Relaxed point defects in Ca3Ga2P4 (C2/c)

Each is one defect in a periodic cell, named by the atoms that it adds and removes. Nearby atoms may have rearranged, and its site needn't be the most stable one. Unless it was free, the lattice is the bulk crystal's, which may come from another functional.

One P vacancy (Ca18Ga12P23, charge +3), relaxed in r2SCAN:
53
Lattice="0 9.8517 0 -6.4235 4.9258 6.4509 12.5058 0 6.4502" pbc="T T T"
Ca -0.086 0.978 1.605
Ga 3.702 3.781 2.658
P 1.889 9.004 2.915
Ca 1.449 6.168 2.962
P 1.393 3.19 3.269
Ga 2.621 1.252 3.372
P 4.851 1.726 3.37
Ca -1.631 3.655 3.393
P -1.51 6.611 3.375
Ca 4.747 8.625 3.42
P 4.271 5.831 3.602
P -2.001 10.692 3.655
Ca 6.217 3.997 4.835
Ca -0.213 8.758 4.795
Ga 3.637 6.08 5.798
Ga 9.976 1.202 5.856
Ga -2.687 11.033 5.867
P 8.165 5.801 6.009
P -4.451 5.771 6.097
Ca -4.897 8.578 6.174
P 7.654 1.737 6.256
P 1.312 6.623 6.306
Ca 7.761 8.593 6.34
Ca 1.364 3.785 6.352
P -4.984 11.556 6.359
P 4.727 8.189 6.495
P 11.082 3.223 6.609
Ca -1.664 6.15 6.586
Ca 10.984 6.188 6.639
P -1.537 13.05 6.579
P 4.178 4.022 6.809
P 10.532 8.991 6.849
Ca 4.864 11.134 6.771
P -2.086 8.977 6.874
Ga 8.762 3.758 7.038
Ga -3.86 13.557 7.067
Ga 2.569 8.305 7.236
Ca 6.166 5.897 8.052
Ca -0.255 10.87 8.092
Ga 3.6 3.758 9.076
Ga 9.866 8.65 9.075
P 1.732 9.107 9.153
P 8.065 4.06 9.26
P 1.274 13.066 9.418
P 7.557 8.136 9.52
Ca 7.691 11.112 9.543
Ca 1.367 6.172 9.616
P 4.729 11.573 9.807
Ca 4.632 8.622 9.987
P 4.189 5.816 10.061
Ga 2.425 11.109 10.247
Ga 8.672 6.099 10.28
Ca 6.11 13.803 11.301

One P vacancy (Ca18Ga12P23, charge -3), loosely relaxed in r2SCAN:
53
Lattice="0 9.8517 0 -6.4235 4.9258 6.4509 12.5058 0 6.4502" pbc="T T T"
Ca 0.076 1.029 1.833
Ga 3.629 3.556 2.723
P 1.27 3.477 2.957
Ca 1.508 6.266 3.056
P 1.86 9.105 3.147
P 5.075 1.686 3.262
P -1.581 6.621 3.266
Ca -1.538 3.69 3.439
Ca 4.671 8.638 3.417
P 4.36 5.735 3.556
P -2.139 10.729 3.616
Ga -3.837 6.127 3.881
Ca 6.317 3.92 4.696
Ca -0.328 8.69 4.825
Ga 1.907 10.66 5.138
Ga 9.979 1.209 5.824
Ga 3.701 6.119 5.792
Ga -2.713 11.062 5.884
Ca 1.46 3.616 5.995
P 8.204 5.777 6.009
P -4.445 5.824 6.145
P 1.344 6.505 6.234
Ca 7.73 8.591 6.18
Ca 4.685 11.071 6.227
P 7.674 1.708 6.327
P -4.982 11.671 6.43
Ca -4.948 8.66 6.485
P 11.062 3.223 6.567
Ca 11.006 6.198 6.58
P 4.848 8.124 6.579
P -1.505 13.039 6.573
Ga 2.335 8.762 6.72
P 4.295 4.036 6.786
Ca -1.603 6.145 6.801
P -2.152 8.975 6.89
P 10.546 9.021 6.852
Ga 8.775 3.737 7.063
Ga -3.842 13.67 7.294
Ca -0.077 10.8 7.883
Ca 6.204 5.891 8.006
Ga 3.655 3.72 9.027
Ga 9.817 8.675 9.052
P 1.88 9.043 9.105
P 8.09 4.065 9.3
Ca 1.436 6.214 9.25
Ca 7.612 11.119 9.432
P 1.333 13.049 9.427
P 7.535 8.143 9.543
Ca 4.634 8.617 9.658
P 4.76 11.582 9.886
P 4.238 5.793 10.047
Ga 2.434 11.045 10.21
Ca 6.159 13.842 11.359

One P vacancy (Ca18Ga12P23, charge +1), relaxed in r2SCAN:
53
Lattice="0 9.8517 0 -6.4235 4.9258 6.4509 12.5058 0 6.4502" pbc="T T T"
Ca 0.02 0.979 1.69
Ga 3.64 3.645 2.731
P 1.896 8.939 2.938
Ca 1.45 6.126 3.043
P 1.375 3.109 3.375
Ca -1.604 3.645 3.415
P -1.528 6.6 3.371
Ca 4.753 8.573 3.402
P 4.78 1.661 3.504
P 4.28 5.768 3.603
P -2.027 10.68 3.665
Ga 2.488 10.898 4.149
Ca 6.26 3.986 4.787
Ca -0.204 8.759 4.814
Ga 3.637 6.175 5.829
Ga 10.014 1.207 5.863
Ga -2.699 11.015 5.893
P 8.182 5.8 5.995
P -4.454 5.773 6.09
Ca -4.918 8.574 6.138
P 7.688 1.734 6.268
Ca 1.401 3.795 6.327
P 1.331 6.706 6.297
Ca 7.765 8.608 6.27
P -4.989 11.554 6.371
P 4.747 8.221 6.511
P 11.107 3.222 6.623
Ca -1.661 6.149 6.636
Ca 10.996 6.177 6.566
Ca 4.823 11.156 6.614
P -1.548 13.042 6.593
P 4.205 4.074 6.804
Ga 2.41 8.891 6.776
P -2.129 8.945 6.914
P 10.565 8.996 6.864
Ga 8.786 3.753 7.032
Ga -3.872 13.573 7.117
Ca 6.177 5.892 8.021
Ca -0.196 10.835 8.042
Ga 3.622 3.761 9.06
Ga 9.871 8.636 9.071
P 1.779 9.074 9.084
P 8.071 4.054 9.251
P 1.291 13.084 9.41
Ca 1.385 6.222 9.505
P 7.558 8.13 9.5
Ca 7.671 11.104 9.514
Ca 4.591 8.624 9.701
P 4.727 11.57 9.799
P 4.218 5.816 10.069
Ga 2.395 11.066 10.2
Ga 8.672 6.09 10.278
Ca 6.122 13.808 11.303

One P vacancy (Ca18Ga12P23, charge -1), relaxed in r2SCAN:
53
Lattice="0 9.8517 0 -6.4235 4.9258 6.4509 12.5058 0 6.4502" pbc="T T T"
Ca 0.024 0.973 1.672
Ga -2.617 8.668 2.638
Ga 3.685 3.675 2.668
P 1.326 3.339 2.974
Ca 1.484 6.213 3.044
P 1.952 9.053 2.96
Ca -1.563 3.696 3.336
P 4.892 1.693 3.372
P -1.512 6.638 3.356
Ca 4.763 8.599 3.4
P 4.321 5.772 3.62
P -1.993 10.715 3.656
Ga -3.815 6.119 3.836
Ga 2.46 11.155 4.218
Ca 6.261 3.926 4.817
Ca -0.097 8.792 4.857
Ga 9.939 1.187 5.845
Ga 3.614 6.155 5.851
Ga -2.678 11.037 5.879
Ca 1.438 3.633 6.142
P -4.435 5.789 6.083
P 8.167 5.797 6.055
P 1.285 6.514 6.276
Ca 7.701 8.599 6.349
P 7.63 1.694 6.354
Ca -4.917 8.606 6.405
P -4.977 11.587 6.353
Ca 10.986 6.175 6.55
Ca 4.638 11.088 6.46
P 11.052 3.207 6.581
P 4.727 8.183 6.571
P -1.526 13.031 6.594
Ca -1.614 6.15 6.668
P 4.229 4.051 6.82
Ga 2.214 8.825 6.862
P -2.078 8.97 6.866
P 10.544 8.994 6.859
Ga 8.748 3.73 7.049
Ga -3.855 13.599 7.144
Ca 6.152 5.89 8.036
Ca -0.104 10.759 8.051
Ga 3.616 3.715 9.059
P 8.085 4.062 9.282
P 1.816 8.975 9.276
Ca 1.375 6.196 9.366
P 1.3 13.024 9.407
P 7.574 8.15 9.532
Ca 7.663 11.104 9.54
Ca 4.601 8.598 9.708
P 4.722 11.549 9.841
P 4.19 5.781 10.068
Ga 2.392 11.024 10.266
Ca 6.122 13.817 11.313

One P vacancy (Ca18Ga12P23, charge +2, atomic moments summing to 0.4 μB), relaxed in r2SCAN:
53
Lattice="0 9.8517 0 -6.4235 4.9258 6.4509 12.5058 0 6.4502" pbc="T T T"
Ca -0.06 0.972 1.617
Ga 3.694 3.753 2.675
P 1.897 8.985 2.907
Ca 1.457 6.162 3.027
P 1.386 3.175 3.26
P 4.839 1.715 3.405
Ca -1.625 3.654 3.396
P -1.507 6.611 3.379
Ca 4.764 8.603 3.422
Ga 2.592 1.211 3.584
P 4.288 5.814 3.62
P -2.006 10.691 3.659
Ca 6.233 3.987 4.837
Ca -0.175 8.787 4.821
Ga 3.633 6.132 5.839
Ga 9.973 1.196 5.859
Ga -2.685 11.028 5.88
P 8.169 5.801 6.022
P -4.45 5.77 6.083
Ca -4.907 8.577 6.176
P 7.652 1.726 6.274
Ca 1.386 3.767 6.331
P 1.313 6.641 6.307
Ca 7.741 8.599 6.323
P -4.98 11.556 6.379
P 4.71 8.2 6.533
P 11.082 3.218 6.601
Ca -1.653 6.15 6.581
Ca 10.986 6.179 6.621
P -1.53 13.042 6.586
Ca 4.806 11.124 6.705
P 4.188 4.041 6.817
P -2.098 8.965 6.884
P 10.534 8.987 6.856
Ga 8.762 3.747 7.037
Ga 2.418 8.631 7.013
Ga -3.847 13.568 7.071
Ca 6.165 5.89 8.05
Ca -0.191 10.829 8.075
Ga 3.608 3.746 9.078
Ga 9.876 8.645 9.081
P 1.762 9.054 9.197
P 8.069 4.054 9.262
P 1.282 13.063 9.42
Ca 1.393 6.192 9.53
P 7.563 8.134 9.519
Ca 7.679 11.103 9.521
P 4.725 11.562 9.805
Ca 4.609 8.611 9.864
P 4.202 5.8 10.076
Ga 2.407 11.082 10.244
Ga 8.677 6.097 10.272
Ca 6.112 13.793 11.306

One P vacancy (Ca18Ga12P23, charge -2, atomic moments summing to 0.4 μB), relaxed in r2SCAN:
53
Lattice="0 9.8517 0 -6.4235 4.9258 6.4509 12.5058 0 6.4502" pbc="T T T"
Ca 0.018 0.975 1.71
Ga 3.693 3.652 2.669
P 1.335 3.333 3.01
P 1.914 9.081 3.001
Ca 1.49 6.221 3.072
P 4.949 1.69 3.335
P -1.524 6.636 3.339
Ca -1.548 3.68 3.401
Ca 4.744 8.617 3.362
P 4.34 5.767 3.602
P -2.051 10.708 3.639
Ga -3.821 6.124 3.859
Ga 2.401 11.139 4.308
Ca 6.286 3.927 4.788
Ca -0.141 8.801 4.865
Ga 9.942 1.196 5.84
Ga 3.625 6.144 5.834
Ga -2.688 11.047 5.885
P -4.457 5.811 6.1
P 8.18 5.792 6.054
Ca 1.418 3.595 6.158
P 1.293 6.498 6.252
Ca 7.695 8.597 6.323
P 7.635 1.703 6.353
Ca -4.93 8.611 6.439
Ca 4.641 11.083 6.384
P -4.986 11.598 6.384
P 11.052 3.209 6.591
Ca 11 6.18 6.556
P 4.76 8.17 6.562
P -1.5 13.022 6.584
Ca -1.611 6.138 6.719
P 4.245 4.044 6.813
Ga 2.239 8.825 6.796
P 10.532 8.998 6.849
P -2.109 8.959 6.858
Ga 8.756 3.733 7.07
Ga -3.845 13.622 7.18
Ca 6.164 5.88 8.029
Ca -0.097 10.768 7.986
Ga 3.622 3.716 9.056
Ga 9.868 8.662 9.072
P 1.834 8.991 9.231
P 8.09 4.061 9.303
Ca 1.388 6.2 9.328
P 1.307 13.03 9.427
P 7.557 8.139 9.514
Ca 7.644 11.1 9.552
Ca 4.605 8.603 9.674
P 4.727 11.559 9.861
P 4.204 5.786 10.064
Ga 2.398 11.024 10.26
Ca 6.13 13.827 11.334

One Ca vacancy (Ca17Ga12P24, charge -2), relaxed in r2SCAN:
53
Lattice="0 9.8517 0 -6.4235 4.9258 6.4509 12.5058 0 6.4502" pbc="T T T"
Ca -0.036 0.976 1.567
Ga 3.706 3.739 2.601
Ga -2.598 8.661 2.63
P 1.859 8.97 2.814
P 1.382 3.205 2.851
P 4.813 1.693 3.339
Ca 1.47 6.125 3.263
P -1.484 6.624 3.368
Ca 4.687 8.603 3.429
Ca -1.499 3.657 3.503
P 4.311 5.778 3.629
P -2.016 10.727 3.612
Ga -3.786 6.103 3.828
Ga 2.452 11.086 3.783
Ca 6.234 3.939 4.839
Ca -0.051 8.933 4.864
Ga 9.922 1.185 5.821
Ga 3.596 6.036 5.891
Ga -2.678 11.057 5.864
P -4.453 5.782 6.04
P 1.857 10.82 6.022
P 8.186 5.757 6.098
P 7.629 1.698 6.35
P 1.346 6.689 6.312
Ca -4.878 8.586 6.333
Ca 7.693 8.593 6.304
P -5.016 11.532 6.291
P 11.055 3.2 6.542
Ca 4.621 11.135 6.547
Ca 11.002 6.148 6.593
Ca -1.576 6.152 6.584
P 4.753 8.144 6.59
P -1.62 13.087 6.601
P -2.029 9.01 6.841
P 10.529 8.973 6.836
P 4.313 4.065 6.892
Ga 2.411 8.733 6.953
Ga -3.895 13.56 7.042
Ga 8.762 3.699 7.081
Ca -0.063 11.041 8.006
Ca 6.188 5.892 8.072
Ga 3.524 3.707 9.046
P 1.753 9.016 9.233
P 8.142 4.032 9.318
Ca 1.351 6.149 9.321
P 7.597 8.141 9.546
Ca 7.646 11.094 9.534
P 1.263 13.088 9.735
Ca 4.581 8.594 9.751
P 4.684 11.538 9.831
P 4.166 5.781 10.055
Ga 2.373 11.027 10.316
Ca 6.091 13.79 11.276

One Ga vacancy (Ca18Ga11P24, charge -3), relaxed in r2SCAN:
53
Lattice="0 9.8517 0 -6.4235 4.9258 6.4509 12.5058 0 6.4502" pbc="T T T"
Ca 0.133 0.992 1.759
Ga -2.617 8.683 2.638
Ga 3.619 3.561 2.737
P 1.923 8.959 2.83
Ca 1.486 6.242 2.926
P 1.258 3.449 2.955
P 5.019 1.7 3.336
P -1.519 6.655 3.316
Ca -1.55 3.714 3.357
Ca 4.621 8.647 3.399
P 4.305 5.732 3.628
P -2.019 10.732 3.627
Ga -3.808 6.135 3.833
Ca 6.237 3.902 4.813
Ca -0.044 8.863 4.839
Ga 3.632 6.116 5.842
Ga 9.946 1.205 5.856
Ga -2.659 11.022 5.866
Ca 1.414 3.567 5.977
P 1.784 10.666 6.031
P -4.434 5.797 6.064
P 8.161 5.791 6.084
Ca 4.543 11.066 6.246
P -5.002 11.527 6.179
P 1.328 6.616 6.34
Ca 7.709 8.614 6.329
P 7.638 1.697 6.382
Ca -4.91 8.621 6.463
P 11.051 3.225 6.578
Ca 10.989 6.198 6.571
P 4.743 8.136 6.615
P -1.556 13.06 6.578
P 4.213 4.032 6.848
Ca -1.631 6.179 6.808
P -2.088 8.98 6.898
P 10.558 9.02 6.867
Ga 8.749 3.729 7.066
Ga 2.386 8.717 7.087
Ga -3.909 13.536 7.099
Ca 6.151 5.891 8.047
Ca -0.095 10.829 8.086
Ga 3.572 3.723 9.083
P 8.082 4.069 9.29
Ca 1.377 6.187 9.389
P 1.858 8.982 9.367
P 7.568 8.155 9.506
Ca 7.646 11.113 9.568
P 1.273 13.084 9.628
Ca 4.647 8.62 9.794
P 4.709 11.581 9.89
P 4.201 5.802 10.074
Ga 2.4 11.064 10.307
Ca 6.119 13.838 11.32

One Ga vacancy (Ca18Ga11P24, charge -2, atomic moments summing to 0.5 μB), loosely relaxed in r2SCAN:
53
Lattice="0 9.8517 0 -6.4235 4.9258 6.4509 12.5058 0 6.4502" pbc="T T T"
Ca 0.098 1.009 1.803
Ga 3.612 3.542 2.744
P 1.255 3.439 3.006
Ca 1.485 6.236 3.019
P 1.912 8.998 3.017
P 5.027 1.675 3.307
P -1.547 6.657 3.318
Ca -1.562 3.722 3.365
Ca 4.705 8.599 3.389
P 4.322 5.714 3.595
P -2.07 10.745 3.656
Ga -3.826 6.141 3.873
Ca 6.266 3.901 4.77
Ca -0.197 8.79 4.848
Ga 3.67 6.085 5.812
P 1.803 10.574 5.782
Ga 9.952 1.209 5.861
Ga -2.7 11.05 5.9
Ca 1.427 3.59 6.007
P 8.151 5.786 6.048
P -4.439 5.833 6.125
Ca 4.599 11.049 6.2
P 1.344 6.587 6.303
Ca 7.728 8.609 6.322
P 7.641 1.706 6.365
P -4.997 11.626 6.356
Ca -4.942 8.652 6.503
P 11.042 3.232 6.593
Ca 10.974 6.21 6.582
P 4.769 8.118 6.579
P -1.556 13.068 6.61
P 4.24 4.001 6.826
Ca -1.615 6.187 6.807
P -2.129 8.983 6.907
P 10.556 9.034 6.894
Ga 2.414 8.665 6.969
Ga 8.742 3.741 7.079
Ga -3.867 13.632 7.196
Ca 6.157 5.88 8.044
Ca -0.102 10.802 8.009
Ga 3.617 3.719 9.075
Ga 9.846 8.694 9.1
P 1.852 9.017 9.238
P 8.073 4.079 9.312
Ca 1.401 6.182 9.361
P 7.544 8.154 9.532
Ca 7.624 11.127 9.532
P 1.299 13.056 9.522
Ca 4.638 8.62 9.778
P 4.73 11.578 9.918
P 4.21 5.801 10.076
Ga 2.411 11.059 10.273
Ca 6.13 13.855 11.361

One interstitial P atom (Ca18Ga12P25, charge +1), relaxed in r2SCAN:
55
Lattice="0 9.8517 0 -6.4235 4.9258 6.4509 12.5058 0 6.4502" pbc="T T T"
P 0.249 3.835 1.447
Ca 0.001 0.901 1.593
Ga -2.605 8.67 2.631
Ga 3.66 3.68 2.679
Ca 1.406 6.138 2.836
P 1.88 8.916 2.793
P 1.282 3.123 3.324
P 4.778 1.666 3.404
P -1.536 6.682 3.437
Ca 4.73 8.538 3.385
P 4.225 5.752 3.623
Ca -1.674 3.707 3.684
P -2.018 10.717 3.652
Ga 2.51 10.883 3.838
Ca 6.228 3.959 4.845
Ca -0.093 8.84 4.868
Ca -4.589 8.643 5.692
Ga 9.957 1.052 5.843
Ga 3.577 6.109 5.846
Ga -2.623 11.088 5.914
P -4.465 5.822 6.019
P 8.238 5.756 6.069
P 1.836 10.71 6.061
P -4.937 11.623 6.215
P 7.687 1.689 6.285
Ca 7.712 8.534 6.27
P 1.295 6.632 6.379
Ca 1.374 3.697 6.481
P 4.729 8.133 6.559
Ca 4.658 11.104 6.555
P 11.037 3.15 6.661
Ca -1.65 6.213 6.683
P -1.533 13.093 6.681
P 4.205 4.055 6.836
Ca 11.07 6.126 6.795
P 10.561 8.918 6.854
P -2.078 9.01 6.925
Ga -3.866 13.615 6.988
Ga 8.726 3.713 7.099
Ga 2.415 8.649 7.057
Ca 6.158 5.86 8.01
Ca -0.118 10.804 8.11
Ga 3.603 3.729 9.083
P 8.075 4.069 9.292
P 7.557 8.145 9.326
P 1.794 8.98 9.297
Ca 7.666 11.154 9.395
Ca 1.369 6.183 9.54
Ca 4.631 8.616 9.615
P 1.287 13.065 9.568
P 4.723 11.546 9.766
P 4.214 5.806 10.075
Ga 8.663 6.131 10.208
Ga 2.444 11.021 10.286
Ca 6.102 13.769 11.283

One interstitial P atom (Ca18Ga12P25, charge +3), loosely relaxed in r2SCAN:
55
Lattice="0 9.8517 0 -6.4235 4.9258 6.4509 12.5058 0 6.4502" pbc="T T T"
Ca -0.132 10.723 1.663
Ga -2.63 8.657 2.643
P 1.549 3.054 2.754
Ga 3.933 3.658 2.865
P 1.903 8.966 2.89
Ca 1.498 6.148 3.13
Ca -1.612 3.622 3.437
Ca 4.757 8.547 3.442
P 4.892 1.605 3.47
P -1.514 6.631 3.484
P 4.322 5.744 3.721
P -2.11 10.67 3.722
Ga 2.561 10.962 3.835
Ca 6.301 3.947 4.916
Ca -0.142 8.85 4.857
Ga 9.995 1.243 5.879
Ga 3.625 6.05 5.94
Ga -2.777 10.998 5.94
P 1.763 10.773 6.026
P 8.191 5.759 6.058
P -4.418 5.915 6.113
P 7.66 1.735 6.23
Ca 7.704 8.549 6.229
P 1.318 6.581 6.304
P 4.693 8.133 6.512
Ca 4.649 11.081 6.513
Ca -1.505 6.053 6.604
P -4.979 11.656 6.567
P -1.537 12.988 6.629
Ca 1.439 3.674 6.72
P 11.045 3.208 6.815
P 4.254 4.004 6.926
Ca 10.861 6.236 6.946
Ga 2.372 8.676 6.947
P 10.501 9 6.858
P -2.203 8.82 6.965
Ga 8.749 3.747 7.101
P -4.251 7.914 7.075
Ga -3.786 13.617 7.171
Ca 6.198 5.825 8.055
Ca -0.144 10.818 8.134
Ca 7.735 11.183 9.066
P 1.715 8.952 9.203
Ga 3.672 13.527 9.195
P 7.529 8.138 9.286
P 8.098 4.093 9.394
Ca 4.484 8.522 9.368
Ca 1.421 6.148 9.628
P 1.34 13.017 9.61
P 4.81 11.401 9.906
P 4.288 5.769 10.141
Ga 8.664 6.226 10.243
Ga 2.461 10.934 10.286
Ca 6.105 13.665 11.358
Ca 6.726 9.321 11.752

One interstitial P atom (Ca18Ga12P25, charge -1), loosely relaxed in r2SCAN:
55
Lattice="0 9.8517 0 -6.4235 4.9258 6.4509 12.5058 0 6.4502" pbc="T T T"
Ca -0.039 1.008 1.59
P 0.28 3.676 1.952
Ga -2.568 8.66 2.688
Ga 3.833 3.726 2.762
P 1.91 8.942 2.84
Ca 1.504 6.101 2.879
P 4.892 1.633 3.416
Ca 4.79 8.556 3.404
P -1.484 6.689 3.521
P 1.677 3.275 3.621
P 4.405 5.809 3.672
P -1.977 10.707 3.696
Ca -1.686 3.666 3.85
Ga 2.575 10.923 3.882
Ca 6.309 3.931 4.892
Ca -0.05 8.835 4.899
Ga 9.99 1.083 5.814
Ga 3.647 6.089 5.862
Ga -2.632 11.028 5.942
P -4.42 5.766 6.038
Ca -4.873 8.591 5.96
P 10.986 3.192 6.145
P 8.258 5.783 6.097
P 1.897 10.653 6.106
P 7.677 1.636 6.327
Ca 7.762 8.539 6.313
P -4.932 11.604 6.25
P 1.354 6.6 6.408
Ca 1.453 3.67 6.543
P 4.777 8.109 6.603
Ca 4.715 11.068 6.59
Ca -1.62 6.202 6.717
P 4.283 4.028 6.824
P -1.506 13.051 6.757
P 10.583 8.9 6.885
P -2.103 8.968 6.938
Ga 8.835 3.681 6.98
Ca 11.117 5.997 7.028
Ga 2.463 8.615 7.108
Ga -3.854 13.582 7.056
Ca 6.203 5.855 8.037
Ca -0.081 10.778 8.119
Ga 3.658 3.665 9.056
P 8.161 4.048 9.234
P 1.806 8.951 9.328
P 7.596 8.137 9.436
Ca 7.718 11.115 9.434
Ca 1.424 6.137 9.583
P 1.34 13.031 9.57
Ca 4.632 8.569 9.706
P 4.764 11.494 9.724
P 4.244 5.696 10.053
Ga 8.705 6.116 10.242
Ga 2.486 10.997 10.324
Ca 6.129 13.711 11.289

One interstitial P atom (Ca18Ga12P25, charge -3), loosely relaxed in r2SCAN:
55
Lattice="0 9.8517 0 -6.4235 4.9258 6.4509 12.5058 0 6.4502" pbc="T T T"
Ca -0.047 0.988 1.572
P 3.497 6.358 2.01
Ga 3.802 3.623 2.671
P 1.82 9.063 2.763
P 1.438 3.239 3.121
Ca 4.639 8.59 3.171
Ca -1.559 3.698 3.298
P -1.512 6.66 3.345
Ca 1.342 6.171 3.508
P 4.855 1.578 3.561
P -2.012 10.707 3.602
P 4.44 5.647 3.824
Ga 2.473 11.017 3.853
Ca -0.096 8.967 4.833
Ca 6.303 3.842 4.887
Ga 9.981 1.202 5.802
Ga -2.591 10.958 5.912
P 8.223 5.79 6.038
P -4.495 5.915 5.989
Ga 3.61 6.09 6.003
P -4.979 11.616 6.015
P 1.89 10.688 6.102
P 7.691 1.685 6.335
Ca 1.374 3.597 6.262
Ca 7.698 8.564 6.261
P -1.472 13.201 6.3
Ca -1.61 6.117 6.378
P 1.308 6.594 6.401
Ca 11.084 6.224 6.513
P 11.114 3.248 6.553
P 4.756 8.135 6.639
Ca 4.708 11.063 6.586
Ca -4.818 8.747 6.675
P 10.54 8.984 6.76
P 4.217 3.999 6.856
P -1.967 8.754 6.858
Ga -3.843 13.628 6.935
Ga 8.814 3.749 7.029
Ga 2.451 8.642 7.08
Ca 6.183 5.882 8.007
Ca -0.191 10.792 8.034
Ga 9.917 8.686 8.998
Ga 3.573 3.683 9.074
P 8.114 4.087 9.228
P 7.587 8.158 9.314
P 1.799 8.949 9.302
Ca 1.309 6.125 9.489
Ca 7.679 11.105 9.539
P 1.242 13.033 9.5
Ca 4.67 8.589 9.799
P 4.697 11.529 9.837
P 4.16 5.787 10.007
Ga 8.661 6.181 10.218
Ga 2.371 11.018 10.247
Ca 6.15 13.844 11.234

One interstitial P atom (Ca18Ga12P25, charge +2, atomic moments summing to 0.5 μB), relaxed in r2SCAN:
55
Lattice="0 9.8517 0 -6.4235 4.9258 6.4509 12.5058 0 6.4502" pbc="T T T"
Ca -0.108 0.938 1.632
Ga -2.602 8.655 2.612
P 1.893 8.993 2.843
Ga 3.888 3.702 2.887
P 1.503 3.103 3.026
Ca 1.497 6.153 3.079
Ca -1.602 3.641 3.445
P -1.505 6.63 3.419
Ca 4.735 8.58 3.429
P 4.87 1.639 3.496
P 4.326 5.792 3.725
P -2.089 10.68 3.69
Ga 2.539 10.971 3.896
Ca 6.284 3.944 4.925
Ca -0.127 8.843 4.853
Ga 9.978 1.221 5.869
Ga 3.605 6.089 5.93
Ga -2.742 11 5.924
P -4.465 5.833 6.003
P 8.187 5.773 6.065
P 1.779 10.721 6.078
Ca 7.706 8.563 6.223
P 7.649 1.719 6.266
P 1.294 6.599 6.313
P -4.991 11.608 6.479
Ca 1.41 3.665 6.588
P 4.698 8.142 6.572
Ca 4.641 11.091 6.563
P -1.549 13.011 6.622
P 11.045 3.214 6.727
Ca -1.565 6.08 6.666
Ca 10.922 6.204 6.797
P 10.527 8.995 6.838
P 4.221 4.031 6.894
Ga 2.372 8.653 7.018
P -2.142 8.888 6.972
Ga 8.752 3.736 7.075
Ga -3.832 13.594 7.095
P -4.072 7.692 7.302
Ca 6.164 5.85 8.045
Ca -0.153 10.817 8.131
Ga 3.625 3.709 9.149
Ca 7.696 11.166 9.158
P 8.099 4.083 9.341
P 7.545 8.144 9.263
P 1.72 8.956 9.262
Ca 4.508 8.57 9.507
Ca 1.389 6.157 9.601
P 1.301 13.042 9.574
P 4.747 11.477 9.844
P 4.245 5.786 10.118
Ga 8.686 6.199 10.174
Ga 2.422 10.978 10.281
Ca 6.093 13.688 11.308
Ca 7.025 9.021 11.923

One interstitial P atom (Ca18Ga12P25, charge -2, atomic moments summing to 0.4 μB), loosely relaxed in r2SCAN:
55
Lattice="0 9.8517 0 -6.4235 4.9258 6.4509 12.5058 0 6.4502" pbc="T T T"
Ca -0.039 0.988 1.566
P 3.509 6.385 2.06
Ga 3.8 3.623 2.666
P 1.82 9.057 2.766
P 1.444 3.248 3.125
Ca 4.644 8.587 3.244
Ca -1.566 3.691 3.288
P -1.517 6.653 3.329
P 4.853 1.578 3.52
Ca 1.332 6.168 3.507
P -2.001 10.711 3.585
P 4.454 5.626 3.83
Ga 2.474 11.02 3.836
Ca -0.097 8.957 4.821
Ca 6.312 3.831 4.884
Ga 9.983 1.199 5.804
Ga -2.594 10.974 5.879
P 8.217 5.786 6.034
P -4.493 5.894 5.994
Ga 3.597 6.087 5.999
P -4.955 11.623 6.039
P 1.876 10.688 6.084
P 7.692 1.685 6.333
Ca 1.387 3.607 6.289
Ca 7.712 8.57 6.273
P -1.493 13.174 6.303
Ca -1.625 6.115 6.388
P 1.299 6.603 6.404
Ca 11.068 6.212 6.507
P 11.108 3.24 6.557
P 4.749 8.119 6.614
Ca -4.823 8.737 6.646
Ca 4.695 11.054 6.555
P -1.975 8.802 6.836
P 10.553 8.985 6.765
P 4.237 4.007 6.862
Ga 8.807 3.745 7.031
Ga -3.846 13.63 6.956
Ga 2.446 8.647 7.071
Ca 6.188 5.89 8.011
Ca -0.184 10.802 8.039
Ga 9.912 8.683 9
Ga 3.579 3.692 9.082
P 8.108 4.086 9.231
P 1.798 8.949 9.292
P 7.587 8.163 9.354
Ca 1.313 6.126 9.495
Ca 7.682 11.111 9.539
P 1.252 13.038 9.504
Ca 4.664 8.588 9.806
P 4.696 11.526 9.82
P 4.168 5.791 10.012
Ga 8.667 6.174 10.22
Ga 2.375 11.017 10.241
Ca 6.145 13.84 11.234

One interstitial Ca atom (Ca19Ga12P24, charge +1, atomic moments summing to 0.5 μB), loosely relaxed in r2SCAN:
55
Lattice="0 9.8517 0 -6.4235 4.9258 6.4509 12.5058 0 6.4502" pbc="T T T"
Ca 0.002 1.155 1.622
Ca 0.017 7.691 1.553
Ga 3.686 3.762 2.64
P 1.943 9.001 2.884
P 1.386 3.243 3.158
P 4.785 1.714 3.394
Ca -1.584 3.691 3.434
Ca 4.741 8.607 3.361
P -1.474 6.635 3.579
P -1.987 10.71 3.591
P 4.347 5.79 3.691
Ca 1.584 6.04 3.663
Ga 2.492 11.083 3.914
Ca 6.229 3.916 4.847
Ca -0.083 8.951 4.923
Ga 9.95 1.202 5.819
Ga -2.68 11.066 5.812
Ga 3.709 6.108 5.944
P 8.149 5.785 5.995
Ca 10.948 5.988 5.976
P -5.061 11.449 5.996
P -4.464 5.824 6.061
P 1.865 10.727 6.129
Ca -4.907 8.62 6.203
P 7.661 1.693 6.321
Ca 7.704 8.578 6.308
P 1.368 6.608 6.433
P 11.062 3.199 6.539
Ca 1.387 3.644 6.473
P 4.774 8.153 6.605
Ca 4.689 11.103 6.551
P -1.575 13.084 6.6
Ca -1.649 6.226 6.669
P 10.514 8.955 6.816
P 4.25 4.042 6.862
P -2.115 9.013 6.853
Ga 8.773 3.748 7.026
Ga -3.829 13.611 7.009
Ga 2.465 8.665 7.07
Ca 6.21 5.868 8.036
Ca -0.196 10.813 8.07
Ga 3.57 3.741 9.073
Ga 9.836 8.675 9.111
P 8.137 4.074 9.256
P 1.76 8.968 9.266
P 7.583 8.122 9.471
Ca 7.658 11.103 9.499
P 1.258 13.09 9.524
Ca 1.344 6.177 9.577
Ca 4.627 8.56 9.685
P 4.659 11.524 9.678
P 4.185 5.782 10.058
Ga 2.326 11.033 10.178
Ga 8.665 6.129 10.285
Ca 6.144 13.852 11.211
